Relaxed structures: P212121 BeO2H2(001) on Fm-3m PbTe(100)

1 cell of BeO2H2(001) on 1 of PbTe(100), with [010] along [011]; the film is strained by +3.8% and +0.8% in the plane and −1.6% along its normal. The learned potential PET-MAD placed the film on the substrate, for up to three pairs of terminations. DFT then relaxed up to 6 Å on each side of the interface, with the rest of the substrate held and the rest of the film rigid, and the same atoms of each slab alone.

The interface (10 Be, 20 H, 20 O, 7 Pb and 7 Te atoms), relaxed in r2SCAN+rVV10:
64
Lattice="4.6017 0 0 0 4.6017 0 0 0 51.84" pbc="T T F"
Te 2.296 2.303 6.622
Pb 4.596 0.011 6.772
Pb 2.304 2.302 9.744
Te 0 4.597 9.843
Pb 0 0 13.137
Te 2.301 2.301 13.137
Te 0 0 16.39
Pb 2.301 2.301 16.39
Pb 0 0 19.644
Te 2.301 2.301 19.644
Te 0.036 0.005 22.869
Pb 2.335 2.314 22.986
Pb 4.571 0.043 26
Te 2.365 2.299 26.241
H 1.296 4.082 28.499
O 0.389 4.353 28.707
Be 4.265 3.217 29.425
H 0.512 1.185 29.492
O 2.836 3.44 29.95
O 0.461 2.022 30.034
H 2.66 4.377 30.158
Be 1.805 2.511 30.814
H 3.581 1.364 31.169
O 2.633 1.21 31.325
O 1.317 3.509 32.028
H 0.373 3.704 32.169
Be 2.202 0.189 32.538
H 1.132 1.971 33.155
O 3.552 4.238 33.244
O 1.257 1.093 33.552
H 3.508 3.342 33.626
Be 4.508 0.531 34.248
H 2.698 1.575 34.612
O 3.633 1.823 34.746
O 0.34 4.111 35.452
H 1.287 3.953 35.6
Be 4.069 2.825 35.968
H 0.54 1.044 36.574
O 2.719 3.384 36.669
O 0.416 1.923 36.968
H 2.763 4.28 37.052
Be 1.765 2.484 37.667
H 3.577 1.44 38.031
O 2.641 1.195 38.164
O 1.33 3.514 38.865
H 0.383 3.666 39.016
Be 2.202 0.197 39.386
H 1.132 1.971 39.999
O 3.552 4.238 40.088
O 1.257 1.093 40.396
H 3.508 3.342 40.47
Be 4.503 0.534 41.093
H 2.693 1.647 41.437
O 3.638 1.835 41.581
O 0.33 4.123 42.307
H 1.277 3.968 42.453
Be 4.106 2.822 42.813
H 0.309 0.972 43.532
O 2.764 3.287 43.591
O 0.521 1.906 43.702
H 2.77 4.144 44.12
Be 1.986 2.065 44.151
O 2.634 0.911 44.88
H 3.51 1.117 45.211

The strained slab of P212121 BeO2H2(001) alone (10 Be, 20 H and 20 O atoms), relaxed in r2SCAN+rVV10:
50
Lattice="4.6017 0 0 0 4.6017 0 0 0 30.24" pbc="T T F"
H 1.204 4.206 6.71
O 0.331 4.414 7.052
H 0.469 1.185 7.82
Be 4.287 3.26 7.787
O 2.825 3.422 8.24
O 0.463 2.041 8.352
H 2.609 4.356 8.411
Be 1.807 2.507 9.132
H 3.581 1.361 9.484
O 2.634 1.21 9.641
O 1.326 3.508 10.348
H 0.383 3.703 10.496
Be 2.206 0.191 10.854
H 1.135 1.973 11.47
O 3.555 4.24 11.559
O 1.26 1.095 11.867
H 3.511 3.343 11.941
Be 4.511 0.532 12.563
H 2.701 1.576 12.927
O 3.636 1.824 13.061
O 0.343 4.112 13.767
H 1.291 3.954 13.915
Be 4.072 2.826 14.283
H 0.543 1.046 14.889
O 2.722 3.385 14.984
O 0.419 1.925 15.283
H 2.766 4.282 15.367
Be 1.768 2.486 15.982
H 3.58 1.441 16.345
O 2.644 1.196 16.479
O 1.333 3.516 17.18
H 0.386 3.668 17.331
Be 2.205 0.199 17.701
H 1.135 1.973 18.314
O 3.555 4.24 18.403
O 1.26 1.095 18.711
H 3.511 3.343 18.785
Be 4.506 0.535 19.408
H 2.696 1.648 19.752
O 3.641 1.836 19.896
O 0.333 4.124 20.622
H 1.28 3.969 20.767
Be 4.11 2.824 21.128
H 0.313 0.974 21.847
O 2.767 3.288 21.906
O 0.524 1.908 22.017
H 2.773 4.146 22.435
Be 1.99 2.066 22.466
O 2.637 0.913 23.195
H 3.513 1.119 23.526

The interface (10 Be, 20 H, 20 O, 7 Pb and 7 Te atoms), relaxed in r2SCAN+rVV10:
64
Lattice="4.6017 0 0 0 4.6017 0 0 0 53.76" pbc="T T F"
Te 2.296 2.303 7.327
Pb 4.596 0.011 7.477
Pb 2.304 2.302 10.449
Te 0 4.597 10.548
Pb 0 0 13.842
Te 2.301 2.301 13.842
Te 0 0 17.096
Pb 2.301 2.301 17.096
Pb 0 0 20.349
Te 2.301 2.301 20.349
Te 0.024 0.051 23.571
Pb 2.337 2.349 23.686
Pb 0.06 4.577 26.703
Te 2.324 2.392 26.947
H 3.981 1.332 29.087
O 4.276 0.453 29.373
H 1.1 0.678 30.128
Be 3.134 4.404 30.155
O 1.962 0.695 30.619
O 3.369 3.082 30.936
H 4.303 2.848 31.086
Be 2.437 1.888 31.591
O 1.153 2.557 32.304
H 3.589 0.192 32.454
H 1.24 3.487 32.569
O 3.455 1.121 32.681
Be 0.208 1.726 33.353
H 2.015 0.618 33.73
O 1.069 0.43 33.852
O 4.359 2.749 34.553
H 3.412 2.901 34.705
Be 0.629 4.034 35.075
H 4.161 1.206 35.688
O 1.98 3.473 35.776
O 4.286 0.328 36.085
H 1.935 2.577 36.158
Be 2.936 4.367 36.781
H 1.126 0.81 37.145
O 2.061 1.058 37.279
O 3.369 3.346 37.984
H 4.317 3.188 38.132
Be 2.496 2.06 38.501
H 3.569 0.279 39.106
O 1.146 2.619 39.201
O 3.446 1.158 39.5
H 1.191 3.515 39.584
Be 0.193 1.719 40.2
H 2.004 0.675 40.563
O 1.069 0.43 40.697
O 4.359 2.749 41.397
H 3.412 2.901 41.549
Be 0.625 4.028 41.91
O 1.975 3.435 42.595
H 4.194 1.189 42.667
H 1.849 2.511 42.849
O 4.282 0.266 42.956
Be 2.974 4.247 43.67
H 1.111 0.607 44.136
O 2.041 0.88 44.234
O 3.373 3.12 44.741
Be 2.2 2.183 45.079
H 4.271 2.982 45.154
O 1.024 2.63 45.91
H 1.192 3.42 46.427

The strained slab of P212121 BeO2H2(001) alone (10 Be, 20 H and 20 O atoms), relaxed in r2SCAN+rVV10:
50
Lattice="4.6017 0 0 0 4.6017 0 0 0 30.72" pbc="T T F"
H 4.244 1.131 6.545
O 4.419 0.346 7.068
H 1.179 0.701 7.82
Be 3.244 4.502 7.905
O 2.072 0.841 8.245
O 3.404 3.204 8.754
H 4.334 2.93 8.862
Be 2.464 1.971 9.313
O 1.162 2.588 10.036
H 3.571 0.224 10.158
H 1.241 3.51 10.335
O 3.465 1.157 10.392
Be 0.216 1.742 11.072
H 2.024 0.644 11.455
O 1.079 0.445 11.572
O 4.369 2.764 12.272
H 3.422 2.916 12.424
Be 0.639 4.049 12.794
H 4.171 1.221 13.407
O 1.989 3.488 13.495
O 4.296 0.343 13.804
H 1.945 2.592 13.878
Be 2.946 4.382 14.5
H 1.135 0.825 14.864
O 2.071 1.073 14.998
O 3.379 3.361 15.703
H 4.327 3.203 15.851
Be 2.506 2.075 16.22
H 3.579 0.294 16.826
O 1.156 2.634 16.92
O 3.455 1.173 17.22
H 1.201 3.53 17.303
Be 0.203 1.734 17.919
H 2.014 0.69 18.282
O 1.079 0.445 18.416
O 4.369 2.764 19.116
H 3.422 2.916 19.268
Be 0.634 4.043 19.629
O 1.984 3.45 20.314
H 4.204 1.204 20.387
H 1.859 2.526 20.568
O 4.292 0.281 20.675
Be 2.983 4.263 21.39
H 1.121 0.622 21.855
O 2.051 0.895 21.954
O 3.383 3.135 22.46
Be 2.21 2.198 22.798
H 4.281 2.997 22.873
O 1.034 2.645 23.63
H 1.202 3.435 24.146
